Relaxed point defects in BiTiNbO6 (P1)

Each is one defect in a periodic cell, named by the atoms that it adds and removes. Nearby atoms may have rearranged, and its site needn't be the most stable one. Unless it was free, the lattice is the bulk crystal's, which may come from another functional.

O in place of one Ti atom (Bi10Nb10O61Ti9, charge -1, atomic moments summing to 0.9 μB), loosely relaxed in r2SCAN:
90
Lattice="7.8906 2.5081 6.64 1.6886 -9.3767 -6.6454 8.9621 4.3693 -6.6834" pbc="T T T"
O 11.771 -3.715 -11.023
O 10.339 -1.335 -10.243
Bi 9.283 -3.571 -9.829
O 10.191 -5.597 -8.778
Ti 10.347 -0.673 -8.52
O 7.501 -4.1 -8.36
O 14.914 -2.432 -8.418
O 12.624 -4.098 -8.182
Nb 6.676 -5.81 -8.067
O 9.649 -2.409 -8.062
O 12.035 -0.956 -7.853
O 14.536 -0.083 -7.048
O 9.211 -0.03 -7.012
Bi 13.25 -2.482 -6.689
Bi 7.948 -2.451 -6.592
O 6.264 -5.532 -6.165
O 12.558 1.237 -6.152
O 7.303 1.293 -6.118
O 8.823 -4.42 -5.61
O 3.565 -4.331 -5.567
O 9.855 2.445 -5.616
O 11.312 -2.936 -5.487
O 5.936 -2.818 -5.337
O 16.604 -2.843 -5.312
Ti 7.956 -6.333 -5.099
Ti 14.225 0.507 -5.118
Ti 8.979 0.567 -5.101
O 3.222 -6.892 -4.784
Nb 5.232 -4.467 -4.837
Nb 10.564 -4.534 -4.839
Nb 11.571 2.331 -4.833
Nb 6.323 2.395 -4.815
O 8.265 -1.076 -4.613
O 13.422 -1.073 -4.631
O 5.388 0.338 -4.358
O 10.653 0.403 -4.342
O 15.796 0.342 -4.199
O 4.315 -6.429 -4.052
O 6.924 -5.398 -3.782
O 8 1.513 -3.757
O 13.242 1.519 -3.781
Bi 6.452 -1.363 -3.301
Bi 11.631 -1.372 -3.346
Bi 12.761 5.406 -3.241
O 10.331 -3.887 -3.027
O 5.057 -3.973 -2.898
O 6.023 2.76 -2.881
O 11.337 2.901 -2.93
O 16.608 2.966 -2.923
O 2.25 -3.157 -2.161
O 7.574 -3.203 -2.165
O 12.859 -3.107 -2.17
O 13.801 3.768 -2.095
Ti 6.698 -5.077 -1.91
Ti 12.007 -5.085 -1.945
Ti 7.656 1.793 -1.883
Ti 12.956 1.765 -1.898
O 12.25 0.056 -1.769
O 6.971 0.089 -1.712
O 4.631 -1.58 -1.496
O 16.199 5.345 -1.525
Nb 3.967 -3.345 -1.385
O 9.925 -1.607 -1.449
Nb 10.21 3.52 -1.401
Nb 15.556 3.564 -1.403
O 8.36 -5.436 -1.275
Nb 9.289 -3.384 -1.317
O 9.324 1.562 -1.192
O 14.631 1.564 -1.206
O 4.06 1.546 -1.143
O 10.795 -4.568 -0.639
O 11.862 2.416 -0.392
O 6.544 2.45 -0.361
Bi 9.698 -6.79 -0.14
Bi 5.301 0.005 0.017
Bi 10.58 -0.009 0.006
O 8.705 -3.3 0.502
O 9.909 3.737 0.501
O 12.484 4.947 1.047
O 6.179 -1.977 1.123
O 3.363 -0.445 1.21
O 8.714 -0.56 1.272
Ti 11.625 3.014 1.524
Nb 7.943 -2.187 1.849
O 5.561 1.426 2.057
O 10.832 1.43 2.057
O 7.957 2.899 2.281
O 10.586 4.013 2.83
Bi 8.993 1.123 3.249
O 9.568 2.526 4.855

O in place of one Ti atom (Bi10Nb10O61Ti9, charge -3, atomic moments summing to 0.9 μB), loosely relaxed in r2SCAN:
90
Lattice="7.8906 2.5081 6.64 1.6886 -9.3767 -6.6454 8.9621 4.3693 -6.6834" pbc="T T T"
O 10.946 -3.498 -11.278
Bi 9.154 -3.8 -10.019
O 7.764 -6.422 -9.612
O 10.235 -5.598 -8.765
Ti 10.337 -0.599 -8.574
O 9.639 -2.311 -8.42
O 7.315 -4.024 -8.173
O 12.586 -4.042 -8.176
Nb 6.699 -5.804 -8.076
O 15.291 -3.021 -7.995
O 11.996 -0.888 -7.84
O 14.356 -0.058 -6.961
O 9.229 -0.003 -7.049
Bi 7.996 -2.436 -6.688
Bi 13.162 -2.359 -6.536
O 6.317 -5.673 -6.18
O 7.297 1.201 -6.114
O 12.546 1.392 -6.141
O 3.639 -4.473 -5.626
O 8.831 -4.435 -5.592
O 9.849 2.434 -5.597
O 6.127 -2.989 -5.477
O 14.027 -4.219 -5.374
O 11.26 -2.927 -5.448
O 16.718 -2.783 -5.27
Ti 14.223 0.508 -5.16
Ti 7.948 -6.309 -5.058
Ti 2.76 -6.248 -5.136
Ti 8.948 0.543 -5.109
Nb 6.279 2.443 -4.919
Nb 10.542 -4.564 -4.777
Nb 11.533 2.301 -4.807
Nb 5.399 -4.575 -4.75
O 13.483 -1.111 -4.636
O 8.219 -1.05 -4.587
O 15.937 0.384 -4.404
O 5.392 0.538 -4.381
O 4.401 -6.471 -4.308
O 10.615 0.408 -4.289
O 6.923 -5.469 -3.801
O 1.717 -5.296 -3.776
O 13.184 1.408 -3.764
O 7.979 1.58 -3.808
O 12.224 -5.34 -3.744
Bi 12.74 5.407 -3.563
Bi 6.307 -1.326 -3.393
Bi 11.567 -1.364 -3.194
O 4.909 -3.713 -3.087
O 10.308 -3.92 -2.916
O 11.355 2.91 -2.894
O 16.625 2.908 -2.935
O 13.928 3.629 -2.505
O 7.506 -2.796 -2.182
O 2.265 -3.064 -2.051
O 12.832 -3.097 -2.126
Ti 12.01 -5.004 -1.865
Ti 7.718 1.846 -1.931
Ti 12.97 1.815 -1.915
O 6.909 0.133 -1.816
O 12.211 0.113 -1.696
O 4.674 -1.554 -1.496
O 10.038 -1.631 -1.507
Nb 8.992 -3.498 -1.436
Nb 4.065 -3.375 -1.396
Nb 10.275 3.602 -1.377
Nb 15.494 3.664 -1.429
O 8.478 -5.285 -1.156
O 4.106 1.542 -1.238
O 9.355 1.533 -1.218
O 14.612 1.59 -1.161
O 14.08 5.325 -0.642
O 6.587 2.446 -0.44
O 11.933 2.58 -0.388
O 10.964 -4.49 -0.305
Bi 5.388 0.034 -0.113
Bi 9.689 -6.676 -0.016
Bi 10.539 -0.122 -0.048
O 8.921 -3.049 0.493
O 9.894 3.753 0.542
O 6.138 -1.914 1.093
O 8.557 -0.407 1.212
O 3.296 -0.32 1.404
Ti 11.592 3.086 1.553
Nb 7.873 -2.041 1.843
O 5.592 1.367 1.994
O 10.997 1.487 2.13
O 7.973 2.916 2.33
Bi 9.123 1.171 3.369
O 9.602 2.641 4.918
O 7.454 0.925 5.057

O in place of one Nb atom (Bi10Nb9O61Ti10, charge +1), loosely relaxed in r2SCAN:
90
Lattice="7.8906 2.5081 6.64 1.6886 -9.3767 -6.6454 8.9621 4.3693 -6.6834" pbc="T T T"
O 10.961 -3.736 -11.344
Bi 9.122 -3.846 -9.922
O 12.831 -4.249 -8.616
Ti 10.358 -0.656 -8.483
O 7.359 -4.152 -8.415
O 14.933 -2.44 -8.449
O 9.438 -2.339 -8.145
Nb 6.628 -5.924 -7.945
O 11.963 -0.909 -7.663
O 9.269 0.121 -7.078
O 14.456 -0.192 -6.96
Bi 7.789 -2.674 -6.764
Bi 13.301 -2.361 -6.56
O 6.55 -5.421 -6.156
O 7.328 1.331 -6.138
O 12.707 1.503 -6.149
O 3.752 -4.558 -5.776
O 8.954 -4.377 -5.684
O 9.908 2.478 -5.583
O 5.254 -2.958 -5.53
O 11.382 -2.869 -5.295
O 16.586 -2.866 -5.225
Ti 8.964 0.439 -5.152
Ti 7.964 -6.241 -5.067
O 4.846 -4.139 -5.124
Ti 14.319 0.533 -5.136
Ti 2.796 -6.541 -5.008
Nb 10.626 -4.522 -4.802
O 8.214 -1.192 -4.829
Nb 11.554 2.254 -4.772
O 12.302 4.063 -4.848
O 13.52 -1.13 -4.688
Nb 6.324 2.31 -4.746
O 10.68 0.318 -4.421
O 15.984 0.317 -4.374
O 4.427 -6.79 -4.292
O 5.381 0.336 -4.318
O 8.005 1.361 -3.734
O 13.314 1.375 -3.735
O 1.705 -5.592 -3.619
O 7.349 -5.386 -3.603
Bi 11.734 -1.389 -3.293
Bi 12.804 5.5 -3.315
Bi 6.351 -1.44 -3.244
O 10.324 -4.022 -2.884
O 16.624 2.868 -2.923
O 11.277 2.535 -2.827
O 6.1 2.769 -2.838
O 5.181 -3.983 -2.73
O 2.296 -3.198 -2.221
O 13.75 3.813 -2.244
O 8.538 3.698 -2.094
Ti 6.675 -5.039 -1.963
O 12.778 -3.153 -2.013
O 7.543 -3.047 -2.005
Ti 11.97 -5.109 -1.875
Ti 12.955 1.735 -1.9
Ti 7.662 1.755 -1.872
O 6.928 0.006 -1.697
O 12.277 0.04 -1.665
O 4.695 -1.55 -1.619
O 16.073 5.347 -1.638
O 9.96 -1.572 -1.517
Nb 4.004 -3.371 -1.416
Nb 10.28 3.491 -1.431
Nb 15.522 3.594 -1.427
Nb 9.277 -3.339 -1.334
O 4.059 1.492 -1.129
O 9.328 1.546 -1.095
O 14.619 1.627 -1.145
O 8.284 -5.212 -0.981
O 6.543 2.253 -0.358
O 10.862 -4.537 -0.341
O 11.845 2.383 -0.348
Bi 5.372 -0.007 -0.058
Bi 9.514 -6.786 -0.017
Bi 10.57 0.097 -0.012
O 10.054 3.978 0.433
O 9.129 -3.045 0.609
O 6.294 -2.01 1.041
O 12.516 4.947 1.094
O 8.663 -0.447 1.312
Ti 11.632 3.06 1.538
Nb 7.98 -2.101 1.891
O 10.793 1.472 2.003
O 5.535 1.451 2.103
O 8.086 2.9 2.123
O 10.607 4.014 2.888
Bi 8.996 1.198 3.253
O 9.51 2.594 4.897

O in place of one Nb atom (Bi10Nb9O61Ti10, charge -1), loosely relaxed in r2SCAN:
90
Lattice="7.8906 2.5081 6.64 1.6886 -9.3767 -6.6454 8.9621 4.3693 -6.6834" pbc="T T T"
O 10.92 -3.564 -11.209
Bi 9.125 -3.88 -9.963
Bi 14.351 -3.826 -10.018
O 7.745 -6.494 -9.551
O 10.226 -5.646 -8.765
Ti 10.372 -0.737 -8.551
O 14.894 -2.455 -8.412
O 9.652 -2.441 -8.375
O 12.586 -4.065 -8.196
O 7.312 -4.101 -8.128
Nb 6.656 -5.874 -8.015
O 12.051 -0.971 -7.824
O 9.245 -0.102 -7.017
O 14.566 -0.118 -7.015
O 3.186 -7.215 -6.788
Bi 13.261 -2.496 -6.669
Bi 1.798 -9.263 -6.629
Bi 7.992 -2.517 -6.648
O 6.329 -5.625 -6.079
O 12.623 1.213 -6.125
O 7.326 1.27 -6.148
O 9.876 2.369 -5.583
O 3.606 -4.394 -5.539
O 8.888 -4.429 -5.514
O 6.06 -2.941 -5.395
O 16.579 -2.908 -5.395
O 11.387 -2.914 -5.272
Ti 2.712 -6.351 -5.147
Ti 8.013 -6.339 -5.078
Ti 9.001 0.508 -5.136
Ti 14.306 0.516 -5.112
Nb 6.326 2.334 -4.826
Nb 11.59 2.282 -4.816
Nb 5.333 -4.557 -4.749
Nb 10.61 -4.589 -4.688
O 8.199 -1.063 -4.595
O 13.513 -1.1 -4.563
O 10.681 0.295 -4.383
O 15.976 0.35 -4.352
O 5.39 0.36 -4.373
O 4.404 -6.417 -4.256
O 8 1.505 -3.763
O 13.288 1.458 -3.756
O 1.734 -5.377 -3.694
O 7.058 -5.335 -3.704
Bi 11.713 -1.424 -3.369
Bi 6.376 -1.302 -3.375
O 10.512 -4.091 -2.885
O 5.172 -3.9 -2.862
O 11.324 2.85 -2.927
O 16.639 2.825 -2.919
O 13.822 3.725 -2.157
O 2.28 -3.136 -2.084
O 12.821 -3.12 -2.109
O 7.65 -2.957 -1.996
O 9.428 -1.612 -1.877
Ti 12.953 1.742 -1.883
Ti 7.685 1.805 -1.885
Ti 6.778 -5.17 -1.805
Ti 11.903 -5.039 -1.805
O 6.881 0.127 -1.761
O 8.955 -2.817 -1.664
O 12.13 0.062 -1.731
O 16.269 5.259 -1.609
O 4.606 -1.565 -1.488
Nb 3.997 -3.358 -1.36
Nb 10.263 3.541 -1.385
Nb 15.54 3.521 -1.446
O 4.09 1.548 -1.178
O 14.601 1.498 -1.156
O 8.322 -5.508 -1.102
O 9.317 1.54 -1.11
O 6.582 2.438 -0.358
O 11.854 2.438 -0.421
Bi 5.28 0.017 -0.028
Bi 10.466 0.01 0.118
O 9.962 3.799 0.518
O 9.061 -3.033 0.575
O 6.203 -2.015 1.031
O 12.477 4.907 1.038
O 3.333 -0.475 1.231
O 8.59 -0.382 1.294
Ti 11.6 3.042 1.508
Nb 7.965 -2.136 1.794
O 10.863 1.294 1.827
O 5.552 1.467 2.103
O 8.019 2.837 2.287
O 10.637 3.816 2.898
Bi 8.991 1.133 3.386
O 9.53 2.588 4.924

O in place of one Nb atom (Bi10Nb9O61Ti10, charge -3), loosely relaxed in r2SCAN:
90
Lattice="7.8906 2.5081 6.64 1.6886 -9.3767 -6.6454 8.9621 4.3693 -6.6834" pbc="T T T"
O 10.906 -3.572 -11.329
Bi 9.133 -3.823 -9.979
O 7.751 -6.554 -9.527
O 10.215 -5.648 -8.736
Ti 10.368 -0.723 -8.497
O 14.907 -2.423 -8.421
O 7.295 -4.122 -8.324
O 9.487 -2.394 -8.291
O 12.593 -4.088 -8.155
Nb 6.639 -5.905 -7.901
O 12.002 -1.028 -7.756
O 9.272 -0.027 -7.006
O 14.526 -0.164 -6.905
Bi 7.724 -2.691 -6.736
Bi 13.322 -2.505 -6.663
O 6.511 -5.529 -6.102
O 7.31 1.216 -6.095
O 12.611 1.208 -6.098
O 5.294 -2.794 -5.89
O 3.653 -4.512 -5.816
O 8.944 -4.462 -5.66
O 9.858 2.418 -5.578
O 11.387 -2.987 -5.401
O 16.603 -2.937 -5.394
Ti 2.851 -6.304 -5.062
O 4.765 -3.864 -5.055
Ti 8.975 0.44 -5.095
Ti 14.296 0.484 -5.101
Ti 7.963 -6.307 -5.046
Nb 10.612 -4.595 -4.802
Nb 11.576 2.295 -4.848
Nb 6.321 2.309 -4.75
O 8.191 -1.121 -4.579
O 13.564 -1.095 -4.512
O 10.67 0.318 -4.36
O 4.378 -6.628 -4.293
O 5.411 0.352 -4.32
O 15.987 0.365 -4.343
O 8.027 1.491 -3.761
O 13.311 1.54 -3.765
O 1.735 -5.427 -3.679
O 7.391 -5.439 -3.56
Bi 12.71 5.519 -3.353
Bi 6.334 -1.453 -3.312
Bi 11.714 -1.402 -3.317
O 10.325 -4.033 -2.907
O 16.629 2.846 -2.888
O 11.338 2.885 -2.932
O 5.197 -4.042 -2.673
O 2.28 -3.207 -2.109
O 7.567 -3.057 -2.064
O 13.821 3.719 -2.055
O 12.793 -3.168 -2.032
Ti 6.68 -5.079 -1.94
Ti 11.998 -5.08 -1.87
Ti 7.695 1.734 -1.878
Ti 13.007 1.829 -1.928
O 6.94 0.004 -1.805
O 12.185 0.132 -1.832
O 16.161 5.314 -1.558
O 4.643 -1.596 -1.49
O 9.989 -1.588 -1.521
Nb 4.023 -3.413 -1.371
Nb 9.27 -3.332 -1.355
Nb 10.248 3.51 -1.398
Nb 15.572 3.563 -1.365
O 9.364 1.52 -1.189
O 14.637 1.495 -1.197
O 4.067 1.492 -1.121
O 8.312 -5.232 -0.968
O 10.868 -4.495 -0.358
O 6.594 2.308 -0.399
O 11.867 2.383 -0.375
Bi 9.589 -6.728 0.042
Bi 5.341 -0.023 0.005
Bi 10.787 0.026 -0.032
O 9.974 3.732 0.527
O 9.006 -3.019 0.557
O 6.226 -1.962 1.088
O 12.502 4.902 1.054
O 3.359 -0.466 1.213
O 8.613 -0.395 1.344
Ti 11.629 3.016 1.555
Nb 7.952 -2.046 1.883
O 5.543 1.427 2.058
O 10.892 1.439 2.117
O 8.082 2.832 2.205
O 10.65 4.015 2.898
Bi 9.041 1.153 3.309
O 9.535 2.617 4.893

O in place of one Nb atom (Bi10Nb9O61Ti10, charge -5), loosely relaxed in r2SCAN:
90
Lattice="7.8906 2.5081 6.64 1.6886 -9.3767 -6.6454 8.9621 4.3693 -6.6834" pbc="T T T"
O 10.877 -3.562 -11.221
Bi 9.071 -3.907 -10.041
Bi 14.352 -3.796 -9.974
O 7.789 -6.561 -9.527
O 10.255 -5.642 -8.815
Ti 10.357 -0.744 -8.616
O 9.639 -2.44 -8.468
O 14.772 -2.434 -8.398
O 7.308 -4.147 -8.164
O 12.568 -4.049 -8.212
Nb 6.654 -5.917 -8.006
O 11.98 -0.984 -7.816
O 9.282 -0.086 -7.081
O 14.416 -0.241 -6.975
O 3.211 -7.293 -6.803
Bi 13.279 -2.434 -6.713
Bi 8.001 -2.578 -6.634
O 6.311 -5.706 -6.093
O 7.357 1.151 -6.109
O 12.62 1.252 -6.115
O 3.622 -4.521 -5.749
O 8.828 -4.44 -5.489
O 9.843 2.332 -5.519
O 6.091 -3.019 -5.422
O 11.236 -2.897 -5.358
O 16.721 -3.051 -5.31
Ti 2.692 -6.382 -5.234
Ti 9.059 0.437 -5.15
Ti 14.266 0.488 -5.109
Ti 7.987 -6.328 -5.047
Nb 5.27 -4.59 -4.793
Nb 6.339 2.181 -4.791
Nb 11.582 2.266 -4.777
Nb 10.594 -4.525 -4.659
O 8.498 -1.242 -4.742
O 13.551 -1.067 -4.507
O 10.767 0.296 -4.418
O 15.984 0.349 -4.404
O 4.373 -6.502 -4.334
O 5.38 0.355 -4.308
O 1.77 -5.308 -3.767
O 13.326 1.553 -3.76
O 6.946 -5.412 -3.716
O 8.017 1.261 -3.672
Bi 11.594 -1.443 -3.273
O 4.729 -4.051 -3.023
Bi 6.994 -1.473 -2.991
O 16.605 2.834 -2.99
O 10.462 -4.039 -2.856
O 11.322 2.82 -2.875
O 13.829 3.736 -2.094
O 7.005 -3.31 -1.956
O 2.235 -3.087 -2.004
O 12.8 -3.134 -2.003
Ti 11.901 -5.044 -1.851
O 8.827 -1.838 -1.931
O 9.835 -0.788 -1.938
Ti 12.991 1.773 -1.873
Ti 6.827 -5.056 -1.771
O 12.276 0.087 -1.764
Ti 7.698 1.814 -1.82
O 4.63 -1.577 -1.491
O 6.919 0.184 -1.483
Nb 15.584 3.489 -1.455
O 16.245 5.237 -1.505
Nb 3.99 -3.34 -1.388
Nb 10.257 3.559 -1.334
O 4.096 1.499 -1.233
O 14.637 1.506 -1.147
O 8.302 -5.645 -1.032
O 9.309 1.66 -0.971
O 11.867 2.419 -0.363
O 6.607 2.505 -0.329
Bi 0.129 0.041 0.014
Bi 5.228 -0.023 0.014
Bi 10.578 0.047 -0.01
O 9.023 -3.152 0.48
O 9.964 3.846 0.544
O 6.219 -1.995 0.985
O 12.555 4.924 1.011
O 3.21 -0.464 1.224
O 8.685 -0.432 1.197
Ti 11.638 3.029 1.596
Nb 8.015 -2.159 1.66
O 5.593 1.421 2.121
O 10.795 1.441 2.072
O 8.011 2.863 2.293
O 10.678 4.03 2.881
Bi 8.989 1.113 3.293
O 9.53 2.576 4.817

O in place of one Nb atom (Bi10Nb9O61Ti10, charge -2, atomic moments summing to 0.9 μB), loosely relaxed in r2SCAN:
90
Lattice="7.8906 2.5081 6.64 1.6886 -9.3767 -6.6454 8.9621 4.3693 -6.6834" pbc="T T T"
O 10.884 -3.636 -11.285
Bi 9.061 -3.9 -10.013
O 7.754 -6.521 -9.549
O 10.22 -5.61 -8.745
Ti 10.432 -0.684 -8.531
O 9.574 -2.438 -8.359
O 14.9 -2.395 -8.43
O 7.34 -4.086 -8.251
O 12.614 -4.066 -8.16
Nb 6.642 -5.862 -7.898
O 12.037 -1.024 -7.767
O 9.254 -0.145 -7
O 14.527 -0.14 -6.919
Bi 8.044 -2.564 -6.817
Bi 13.347 -2.49 -6.655
O 6.467 -5.563 -6.094
O 7.33 1.187 -6.091
O 12.621 1.221 -6.09
O 3.61 -4.487 -5.767
O 8.956 -4.457 -5.681
O 5.158 -2.868 -5.657
O 9.878 2.395 -5.605
O 11.364 -2.963 -5.412
O 16.582 -2.968 -5.43
O 4.77 -4.047 -5.157
Ti 9 0.447 -5.07
Ti 14.294 0.49 -5.097
Ti 2.789 -6.425 -5.039
Ti 7.959 -6.291 -5.05
Nb 10.623 -4.578 -4.803
Nb 6.309 2.28 -4.768
Nb 11.589 2.308 -4.839
O 8.258 -1.117 -4.52
O 13.575 -1.095 -4.509
O 4.37 -6.646 -4.33
O 5.404 0.331 -4.33
O 10.692 0.34 -4.336
O 15.993 0.371 -4.346
O 8.027 1.502 -3.765
O 1.754 -5.422 -3.688
O 13.306 1.526 -3.749
O 7.361 -5.393 -3.591
Bi 12.724 5.53 -3.362
Bi 6.391 -1.439 -3.279
Bi 11.722 -1.396 -3.311
O 10.332 -4.018 -2.899
O 11.344 2.887 -2.922
O 16.645 2.856 -2.891
O 5.186 -4.013 -2.701
O 2.276 -3.204 -2.084
Ti 6.677 -5.056 -1.955
O 7.553 -3.05 -2.022
O 12.79 -3.139 -2.009
O 13.816 3.707 -2.034
Ti 12.001 -5.078 -1.87
Ti 7.66 1.771 -1.894
Ti 13 1.798 -1.912
O 6.95 0.033 -1.791
O 12.18 0.108 -1.778
O 4.666 -1.582 -1.494
O 9.96 -1.583 -1.52
O 16.151 5.293 -1.534
Nb 4.04 -3.387 -1.365
Nb 10.255 3.55 -1.406
Nb 15.558 3.523 -1.361
Nb 9.274 -3.346 -1.345
O 14.643 1.473 -1.201
O 9.339 1.552 -1.21
O 4.071 1.503 -1.136
O 8.319 -5.249 -1.004
O 6.588 2.343 -0.407
O 11.847 2.365 -0.368
O 10.867 -4.5 -0.346
Bi 10.616 0.106 -0.082
Bi 9.561 -6.789 -0.002
Bi 5.339 0.001 0.011
O 9.974 3.747 0.521
O 9.021 -3.036 0.572
O 12.493 4.881 1.037
O 6.214 -1.96 1.096
O 3.374 -0.453 1.223
O 8.588 -0.405 1.301
Ti 11.619 3.011 1.554
Nb 7.938 -2.056 1.881
O 5.568 1.438 2.063
O 10.841 1.44 2.095
O 8.075 2.85 2.217
O 10.65 4.027 2.898
Bi 9.005 1.171 3.297
O 9.521 2.619 4.884

O in place of one Nb atom (Bi10Nb9O61Ti10, charge -4, atomic moments summing to 0.9 μB), loosely relaxed in r2SCAN:
90
Lattice="7.8906 2.5081 6.64 1.6886 -9.3767 -6.6454 8.9621 4.3693 -6.6834" pbc="T T T"
O 10.879 -3.571 -11.217
Bi 9.075 -3.91 -10.029
Bi 14.377 -3.798 -9.985
O 7.778 -6.527 -9.55
O 10.245 -5.657 -8.787
Ti 10.349 -0.758 -8.607
O 9.635 -2.457 -8.453
O 14.795 -2.418 -8.419
O 12.594 -4.082 -8.208
O 7.311 -4.132 -8.143
Nb 6.66 -5.911 -8.017
O 11.996 -0.996 -7.831
O 14.472 -0.182 -7.002
O 9.266 -0.136 -7.046
O 3.209 -7.276 -6.799
Bi 13.325 -2.449 -6.753
Bi 7.999 -2.57 -6.633
O 6.319 -5.685 -6.102
O 7.348 1.137 -6.108
O 12.618 1.243 -6.12
O 3.622 -4.499 -5.703
O 8.836 -4.441 -5.501
O 9.84 2.313 -5.524
O 6.08 -2.998 -5.378
O 16.699 -3.036 -5.35
O 11.273 -2.897 -5.333
Ti 2.689 -6.39 -5.217
Ti 7.995 -6.34 -5.06
Ti 9.043 0.428 -5.128
Ti 14.304 0.522 -5.131
Nb 5.284 -4.611 -4.778
Nb 6.345 2.205 -4.807
Nb 11.574 2.268 -4.782
Nb 10.586 -4.521 -4.655
O 8.427 -1.228 -4.631
O 13.576 -1.073 -4.546
O 10.751 0.282 -4.408
O 15.998 0.346 -4.404
O 4.376 -6.497 -4.321
O 5.375 0.354 -4.315
O 1.765 -5.331 -3.755
O 13.325 1.53 -3.77
O 6.957 -5.441 -3.729
O 8.019 1.326 -3.698
Bi 11.721 -1.449 -3.375
Bi 6.728 -1.482 -3.146
O 4.827 -4.027 -2.98
O 16.609 2.813 -2.971
O 10.442 -4.024 -2.852
O 11.324 2.809 -2.877
O 7.209 -3.29 -2.089
O 13.826 3.725 -2.091
O 2.211 -3.11 -2.013
O 12.818 -3.131 -2.049
Ti 12.978 1.754 -1.888
Ti 6.867 -5.011 -1.796
Ti 11.885 -5.026 -1.841
O 9.853 -1.02 -1.785
O 12.24 0.075 -1.769
Ti 7.692 1.812 -1.845
O 8.598 -1.461 -1.623
O 6.803 0.203 -1.628
O 4.641 -1.609 -1.518
O 16.253 5.217 -1.504
Nb 3.954 -3.363 -1.377
Nb 15.573 3.47 -1.446
Nb 10.255 3.537 -1.329
O 4.081 1.52 -1.213
O 14.623 1.484 -1.158
O 8.322 -5.638 -1.054
O 9.314 1.563 -1.043
O 11.854 2.395 -0.355
O 6.602 2.476 -0.343
Bi 0.128 0.036 0.011
Bi 5.218 -0.008 -0.019
Bi 10.668 0.102 0.1
O 9.032 -3.144 0.482
O 9.938 3.815 0.541
O 6.237 -2 0.988
O 12.543 4.911 1.005
O 3.216 -0.476 1.213
O 8.729 -0.422 1.23
Ti 11.627 3.056 1.6
Nb 8.034 -2.143 1.671
O 5.598 1.405 2.088
O 10.809 1.441 2.085
O 8.012 2.865 2.298
O 10.665 4.032 2.888
Bi 8.977 1.116 3.311
O 9.529 2.589 4.825

O in place of one Bi atom (Bi9Nb10O61Ti10, charge +1, atomic moments summing to 1.8 μB), loosely relaxed in r2SCAN:
90
Lattice="7.8906 2.5081 6.64 1.6886 -9.3767 -6.6454 8.9621 4.3693 -6.6834" pbc="T T T"
O 10.976 -3.601 -11.21
Bi 14.39 -3.837 -9.981
Bi 9.114 -3.767 -9.918
O 7.796 -6.41 -9.561
O 10.258 -5.65 -8.719
Ti 10.402 -0.676 -8.497
O 14.897 -2.408 -8.42
O 9.531 -2.361 -8.254
O 7.329 -4.086 -8.177
O 12.614 -4.121 -8.115
Nb 6.649 -5.864 -8.024
O 12.03 -1.021 -7.762
O 9.333 0.08 -7.078
O 14.531 -0.12 -7.013
Bi 13.321 -2.45 -6.661
Bi 1.761 -9.308 -6.642
Bi 7.898 -2.548 -6.595
O 6.35 -5.618 -6.117
O 7.32 1.19 -6.09
O 12.578 1.171 -6.093
O 8.87 -4.423 -5.621
O 9.887 2.438 -5.585
O 3.574 -4.443 -5.513
O 6.015 -2.97 -5.515
O 11.371 -3.001 -5.432
O 16.608 -2.861 -5.432
Ti 2.725 -6.37 -5.063
Ti 7.993 -6.379 -5.106
Ti 9.02 0.437 -5.148
Ti 14.266 0.483 -5.101
O 8.525 -1.271 -4.903
Nb 5.328 -4.529 -4.763
Nb 10.582 -4.546 -4.779
Nb 11.581 2.261 -4.812
Nb 6.424 2.38 -4.802
O 13.532 -1.105 -4.571
O 4.434 -6.505 -4.361
O 10.676 0.39 -4.293
O 15.959 0.357 -4.348
O 5.462 0.409 -4.016
O 7.027 -5.376 -3.756
O 1.667 -5.454 -3.684
O 12.289 -5.361 -3.741
O 8.024 1.466 -3.748
O 13.312 1.483 -3.734
Bi 11.682 -1.362 -3.304
O 6.086 -0.518 -3.18
O 5.061 -4.056 -2.872
O 10.325 -3.99 -2.901
O 11.359 2.845 -2.893
O 16.607 2.914 -2.943
O 2.286 -3.187 -2.145
O 12.822 -3.141 -2.102
O 6.629 0.079 -2.1
O 13.813 3.721 -2.084
O 7.49 -3.168 -2.032
Ti 6.718 -5.065 -1.874
Ti 13.022 1.754 -1.873
Ti 7.767 1.989 -1.922
Ti 11.975 -5.061 -1.84
O 12.258 0.065 -1.731
O 9.931 -1.573 -1.495
O 16.185 5.336 -1.523
Nb 4.009 -3.326 -1.375
Nb 9.187 -3.334 -1.384
O 4.449 -1.556 -1.375
Nb 10.343 3.495 -1.352
Nb 15.558 3.574 -1.401
O 8.377 -5.363 -1.162
O 9.303 1.47 -1.173
O 4.055 1.53 -1.129
O 14.68 1.522 -1.125
O 6.593 2.38 -0.404
O 10.869 -4.481 -0.34
O 11.863 2.398 -0.339
Bi 10.609 -0.071 -0.002
Bi 5.211 -0.056 0.06
O 8.937 -3.145 0.559
O 9.931 3.663 0.583
O 6.176 -1.963 1.087
O 12.575 4.745 1.141
O 3.407 -0.473 1.25
O 8.649 -0.467 1.234
Ti 11.509 3.002 1.577
Nb 7.906 -2.068 1.865
O 5.551 1.407 2.056
O 10.897 1.418 2.149
O 7.986 2.873 2.287
Bi 9.025 1.144 3.359
O 9.544 2.604 4.905
